Relaxed structures from a DFT study of the hcp Ru(0001) / Ti-terminated Mn5Si3-type Ti5Si3(10-10) junction

They can include metastable forms and reference structures, such as a clean host or a free molecule. Learned potentials proposed many of the starting structures, and made any amorphous part.

The stack (Ru85Si30Ti54, net moment 12.9 μB), relaxed in r2SCAN under constraints:
169
Lattice="7.2994 0 0 -0.2555 15.1914 0 0 0 34" pbc="T T F"
Ru 3.142 0.594 6.5
Ru 0.55 1.488 6.5
Ru 5.259 2.381 6.5
Ru 2.667 3.275 6.5
Ru 0.076 4.169 6.5
Ru 4.784 5.062 6.5
Ru 2.193 5.956 6.5
Ru 6.901 6.849 6.5
Ru 4.31 7.743 6.5
Ru 1.718 8.637 6.5
Ru 6.426 9.53 6.5
Ru 3.835 10.424 6.5
Ru 1.244 11.317 6.5
Ru 5.952 12.211 6.5
Ru 3.361 13.105 6.5
Ru 0.769 13.998 6.5
Ru 5.478 14.892 6.5
Ru 7.296 0.002 8.614
Ru 4.705 0.895 8.614
Ru 2.114 1.789 8.614
Ru 6.822 2.682 8.614
Ru 4.231 3.576 8.614
Ru 1.639 4.47 8.614
Ru 6.347 5.363 8.614
Ru 3.756 6.257 8.614
Ru 1.165 7.151 8.614
Ru 5.873 8.044 8.614
Ru 3.282 8.938 8.614
Ru 0.69 9.831 8.614
Ru 5.399 10.725 8.614
Ru 2.807 11.619 8.614
Ru 0.216 12.512 8.614
Ru 4.924 13.406 8.614
Ru 2.333 14.299 8.614
Ru 3.146 0.592 10.717
Ru 0.544 1.492 10.733
Ru 5.268 2.391 10.722
Ru 2.685 3.276 10.723
Ru 0.073 4.158 10.707
Ru 4.796 5.069 10.727
Ru 2.2 5.966 10.719
Ru 6.917 6.854 10.74
Ru 4.304 7.757 10.728
Ru 1.732 8.639 10.731
Ru 6.42 9.523 10.727
Ru 3.824 10.409 10.725
Ru 1.221 11.321 10.724
Ru 5.95 12.211 10.714
Ru 3.353 13.108 10.722
Ru 0.767 14.008 10.717
Ru 5.482 14.904 10.714
Ru 4.747 0.932 12.812
Ru 2.127 1.783 12.801
Ru 1.628 4.458 12.764
Ru 6.386 5.336 12.814
Ru 3.769 6.272 12.822
Ru 5.858 8.027 12.826
Ru 0.694 9.805 12.819
Ru 5.377 10.731 12.808
Ru 2.765 11.603 12.773
Ru 0.175 12.565 12.837
Ru 4.932 13.41 12.789
Ru 2.294 14.293 12.834
Ru -0.233 15.172 12.835
Ru 6.8 2.704 12.87
Ru 4.27 3.572 12.876
Ru 1.21 7.175 12.878
Ru 3.268 8.936 12.954
Ru 3.242 0.577 14.842
Ru 3.33 13.089 14.842
Ru 0.523 1.496 14.907
Ru 2.653 3.276 14.912
Ru 4.895 5.154 14.924
Ru 2.275 5.82 14.881
Ru 6.964 6.853 14.913
Ru 6.393 9.54 14.89
Ru 3.833 10.557 14.946
Ru 1.067 11.346 14.87
Ru 5.489 14.878 14.914
Ru 0.15 4.146 15.015
Ru 5.868 12.226 14.998
Ru 4.381 7.679 15.056
Ru 5.284 2.304 15.171
Ru 1.666 8.773 15.156
Ru 0.917 14.128 15.361
Ti 2.179 1.615 16.834
Ti 4.1 4.136 16.902
Ti 2.028 6.893 16.905
Ti 3.944 9.239 16.939
Ti 2.024 11.885 16.915
Ti 3.813 14.347 16.908
Ti 6.792 0.429 17.172
Ti 6.696 5.482 17.221
Ti 6.655 8.048 17.176
Ti 6.694 10.581 17.193
Ti 6.622 13.103 17.223
Ti 6.774 2.942 17.274
Si 1.669 4.267 17.296
Si 4.43 11.808 17.428
Si 4.471 6.724 17.519
Si 4.584 1.677 17.643
Si 1.559 9.319 17.714
Si 1.455 14.367 17.786
Si 0.895 1.615 19.101
Si 5.356 4.216 19.121
Si 0.769 6.79 19.115
Si 5.291 9.298 19.11
Si 0.727 11.825 19.119
Si 5.195 14.378 19.1
Ti 3.092 2.967 19.405
Ti 3.055 5.489 19.373
Ti 2.985 13.068 19.436
Ti 3.187 0.429 19.472
Ti 3.045 8.016 19.463
Ti 3.01 10.553 19.455
Ti 0.419 4.204 19.913
Ti 5.868 1.715 20.002
Ti 5.734 6.767 19.951
Ti 0.293 9.279 20.042
Ti 5.673 11.829 19.951
Ti 0.188 14.328 20.059
Ti 1.268 1.674 21.632
Si 3.914 1.724 21.614
Si 2.334 4.224 21.593
Ti 4.991 4.244 21.637
Ti 1.171 6.738 21.632
Si 3.823 6.738 21.607
Si 2.257 9.28 21.625
Ti 4.902 9.299 21.637
Ti 1.102 11.795 21.638
Si 3.756 11.828 21.615
Si 2.175 14.329 21.62
Ti 4.817 14.373 21.634
Ti 5.87 1.702 23.257
Ti 0.389 4.213 23.257
Ti 5.785 6.766 23.257
Ti 0.304 9.276 23.257
Ti 5.699 11.83 23.257
Ti 0.219 14.34 23.257
Ti 3.172 0.425 23.773
Ti 3.129 2.957 23.782
Ti 3.087 5.489 23.773
Ti 3.044 8.021 23.782
Ti 3.002 10.553 23.773
Ti 2.959 13.085 23.782
Si 0.923 1.684 24.171
Si 5.336 4.231 24.171
Si 0.837 6.748 24.171
Si 5.251 9.294 24.171
Si 0.752 11.811 24.171
Si 5.166 14.358 24.171
Si 4.572 1.684 25.576
Si 1.686 4.231 25.576
Si 4.487 6.748 25.576
Si 1.601 9.294 25.576
Si 4.402 11.811 25.576
Si 1.516 14.358 25.576
Ti 6.822 0.425 25.975
Ti 6.779 2.957 25.965
Ti 6.736 5.489 25.975
Ti 6.694 8.021 25.965
Ti 6.651 10.553 25.975
Ti 6.609 13.085 25.965
Ti 2.22 1.702 26.49
Ti 4.039 4.213 26.49
Ti 2.135 6.766 26.49
Ti 3.954 9.276 26.49
Ti 2.05 11.83 26.49
Ti 3.868 14.34 26.49

One of the parted halves (Ru85), relaxed in r2SCAN with the first 34 atoms held:
85
Lattice="7.2994 0 0 -0.2555 15.1914 0 0 0 34" pbc="T T F"
Ru 3.142 0.594 6.5
Ru 0.55 1.488 6.5
Ru 5.259 2.381 6.5
Ru 2.667 3.275 6.5
Ru 0.076 4.169 6.5
Ru 4.784 5.062 6.5
Ru 2.193 5.956 6.5
Ru 6.901 6.849 6.5
Ru 4.31 7.743 6.5
Ru 1.718 8.637 6.5
Ru 6.426 9.53 6.5
Ru 3.835 10.424 6.5
Ru 1.244 11.317 6.5
Ru 5.952 12.211 6.5
Ru 3.361 13.105 6.5
Ru 0.769 13.998 6.5
Ru 5.478 14.892 6.5
Ru 7.296 0.002 8.614
Ru 4.705 0.895 8.614
Ru 2.114 1.789 8.614
Ru 6.822 2.682 8.614
Ru 4.231 3.576 8.614
Ru 1.639 4.47 8.614
Ru 6.347 5.363 8.614
Ru 3.756 6.257 8.614
Ru 1.165 7.151 8.614
Ru 5.873 8.044 8.614
Ru 3.282 8.938 8.614
Ru 0.69 9.831 8.614
Ru 5.399 10.725 8.614
Ru 2.807 11.619 8.614
Ru 0.216 12.512 8.614
Ru 4.924 13.406 8.614
Ru 2.333 14.299 8.614
Ru 3.141 0.598 10.728
Ru 0.55 1.492 10.729
Ru 5.258 2.385 10.729
Ru 2.667 3.279 10.729
Ru 0.075 4.173 10.729
Ru 4.784 5.067 10.728
Ru 2.192 5.96 10.729
Ru 6.9 6.854 10.729
Ru 4.309 7.747 10.729
Ru 1.718 8.641 10.728
Ru 6.426 9.535 10.728
Ru 3.835 10.428 10.729
Ru 1.243 11.322 10.729
Ru 5.951 12.215 10.728
Ru 3.36 13.109 10.729
Ru 0.769 14.002 10.729
Ru 5.477 14.896 10.728
Ru -0.001 0.001 12.86
Ru 4.707 0.895 12.861
Ru 2.116 1.788 12.861
Ru 6.824 2.682 12.861
Ru 4.233 3.576 12.86
Ru 1.641 4.469 12.86
Ru 6.35 5.363 12.861
Ru 3.758 6.256 12.861
Ru 1.167 7.15 12.86
Ru 5.876 8.044 12.861
Ru 3.284 8.937 12.86
Ru 0.693 9.831 12.861
Ru 5.4 10.724 12.861
Ru 2.81 11.618 12.861
Ru 0.218 12.511 12.861
Ru 4.927 13.405 12.86
Ru 2.335 14.299 12.86
Ru 3.146 0.594 14.888
Ru 0.555 1.487 14.888
Ru 5.262 2.379 14.888
Ru 2.672 3.274 14.888
Ru 0.081 4.167 14.888
Ru 4.789 5.061 14.888
Ru 2.197 5.954 14.888
Ru 6.905 6.849 14.888
Ru 4.315 7.741 14.888
Ru 1.722 8.635 14.888
Ru 6.431 9.529 14.888
Ru 3.84 10.422 14.888
Ru 1.25 11.317 14.888
Ru 5.955 12.211 14.888
Ru 3.366 13.103 14.887
Ru 0.773 13.995 14.888
Ru 5.484 14.89 14.888

One of the parted halves (Si30Ti54), relaxed in r2SCAN with the first 36 atoms held:
84
Lattice="7.2994 0 0 -0.2555 15.1914 0 0 0 34" pbc="T T F"
Ti 5.87 1.702 23.257
Ti 0.389 4.213 23.257
Ti 5.785 6.766 23.257
Ti 0.304 9.276 23.257
Ti 5.699 11.83 23.257
Ti 0.219 14.34 23.257
Ti 3.172 0.425 23.773
Ti 3.129 2.957 23.782
Ti 3.087 5.489 23.773
Ti 3.044 8.021 23.782
Ti 3.002 10.553 23.773
Ti 2.959 13.085 23.782
Si 0.923 1.684 24.171
Si 5.336 4.231 24.171
Si 0.837 6.748 24.171
Si 5.251 9.294 24.171
Si 0.752 11.811 24.171
Si 5.166 14.358 24.171
Si 4.572 1.684 25.576
Si 1.686 4.231 25.576
Si 4.487 6.748 25.576
Si 1.601 9.294 25.576
Si 4.402 11.811 25.576
Si 1.516 14.358 25.576
Ti 6.822 0.425 25.975
Ti 6.779 2.957 25.965
Ti 6.736 5.489 25.975
Ti 6.694 8.021 25.965
Ti 6.651 10.553 25.975
Ti 6.609 13.085 25.965
Ti 2.22 1.702 26.49
Ti 4.039 4.213 26.49
Ti 2.135 6.766 26.49
Ti 3.954 9.276 26.49
Ti 2.05 11.83 26.49
Ti 3.868 14.34 26.49
Ti 2.123 1.69 16.896
Ti 4.134 4.224 16.895
Ti 2.038 6.756 16.895
Ti 4.049 9.287 16.895
Ti 1.956 11.818 16.894
Ti 3.964 14.351 16.895
Ti 6.821 0.425 17.319
Ti 6.779 2.957 17.333
Ti 6.736 5.489 17.319
Ti 6.694 8.021 17.334
Ti 6.651 10.554 17.316
Ti 6.608 13.085 17.331
Si 4.557 1.695 17.538
Si 1.7 4.22 17.538
Si 4.472 6.759 17.537
Si 1.615 9.285 17.541
Si 4.389 11.822 17.542
Si 1.531 14.346 17.541
Si 0.901 1.682 19.129
Si 5.357 4.233 19.129
Si 0.816 6.745 19.129
Si 5.272 9.298 19.128
Si 0.731 11.809 19.127
Si 5.187 14.36 19.129
Ti 3.172 0.425 19.432
Ti 3.129 2.958 19.429
Ti 3.087 5.489 19.432
Ti 3.045 8.021 19.429
Ti 3.002 10.553 19.433
Ti 2.959 13.085 19.43
Ti 5.85 1.705 19.983
Ti 0.408 4.209 19.983
Ti 5.765 6.77 19.983
Ti 0.322 9.273 19.984
Ti 5.681 11.833 19.984
Ti 0.237 14.337 19.984
Ti 1.281 1.672 21.639
Si 3.914 1.701 21.614
Si 2.344 4.213 21.614
Ti 4.977 4.243 21.639
Ti 1.196 6.736 21.639
Si 3.83 6.766 21.614
Si 2.259 9.277 21.614
Ti 4.892 9.307 21.639
Ti 1.112 11.799 21.638
Si 3.745 11.829 21.614
Si 2.173 14.341 21.614
Ti 4.806 14.371 21.639

One of the parted halves (Si30Ti54, net moment 26.3 μB), relaxed in r2SCAN with the first 36 atoms held:
84
Lattice="7.2994 0 0 -0.2555 15.1914 0 0 0 34" pbc="T T F"
Ti 5.87 1.702 23.257
Ti 0.389 4.213 23.257
Ti 5.785 6.766 23.257
Ti 0.304 9.276 23.257
Ti 5.699 11.83 23.257
Ti 0.219 14.34 23.257
Ti 3.172 0.425 23.773
Ti 3.129 2.957 23.782
Ti 3.087 5.489 23.773
Ti 3.044 8.021 23.782
Ti 3.002 10.553 23.773
Ti 2.959 13.085 23.782
Si 0.923 1.684 24.171
Si 5.336 4.231 24.171
Si 0.837 6.748 24.171
Si 5.251 9.294 24.171
Si 0.752 11.811 24.171
Si 5.166 14.358 24.171
Si 4.572 1.684 25.576
Si 1.686 4.231 25.576
Si 4.487 6.748 25.576
Si 1.601 9.294 25.576
Si 4.402 11.811 25.576
Si 1.516 14.358 25.576
Ti 6.822 0.425 25.975
Ti 6.779 2.957 25.965
Ti 6.736 5.489 25.975
Ti 6.694 8.021 25.965
Ti 6.651 10.553 25.975
Ti 6.609 13.085 25.965
Ti 2.22 1.702 26.49
Ti 4.039 4.213 26.49
Ti 2.135 6.766 26.49
Ti 3.954 9.276 26.49
Ti 2.05 11.83 26.49
Ti 3.868 14.34 26.49
Ti 2.158 1.7 16.875
Ti 4.103 4.208 16.874
Ti 2.073 6.767 16.876
Ti 4.016 9.272 16.875
Ti 1.988 11.83 16.875
Ti 3.93 14.335 16.874
Ti 6.822 0.422 17.303
Ti 6.78 2.955 17.33
Ti 6.738 5.487 17.305
Ti 6.693 8.02 17.332
Ti 6.652 10.552 17.303
Ti 6.608 13.084 17.329
Si 4.579 1.684 17.581
Si 1.683 4.225 17.578
Si 4.493 6.748 17.581
Si 1.596 9.289 17.581
Si 4.408 11.812 17.584
Si 1.51 14.352 17.584
Si 0.904 1.677 19.115
Si 5.356 4.234 19.114
Si 0.819 6.742 19.115
Si 5.27 9.3 19.115
Si 0.733 11.807 19.114
Si 5.185 14.362 19.115
Ti 3.172 0.424 19.436
Ti 3.13 2.956 19.425
Ti 3.086 5.487 19.435
Ti 3.044 8.02 19.426
Ti 3 10.552 19.435
Ti 2.959 13.084 19.426
Ti 5.864 1.705 19.999
Ti 0.396 4.207 19.998
Ti 5.779 6.769 20
Ti 0.309 9.272 19.999
Ti 5.694 11.833 20.001
Ti 0.224 14.335 20
Ti 1.28 1.669 21.636
Si 3.918 1.704 21.615
Si 2.341 4.209 21.614
Ti 4.98 4.244 21.635
Ti 1.194 6.733 21.636
Si 3.833 6.767 21.615
Si 2.255 9.275 21.614
Ti 4.894 9.308 21.636
Ti 1.108 11.797 21.636
Si 3.747 11.831 21.615
Si 2.171 14.337 21.615
Ti 4.809 14.372 21.636
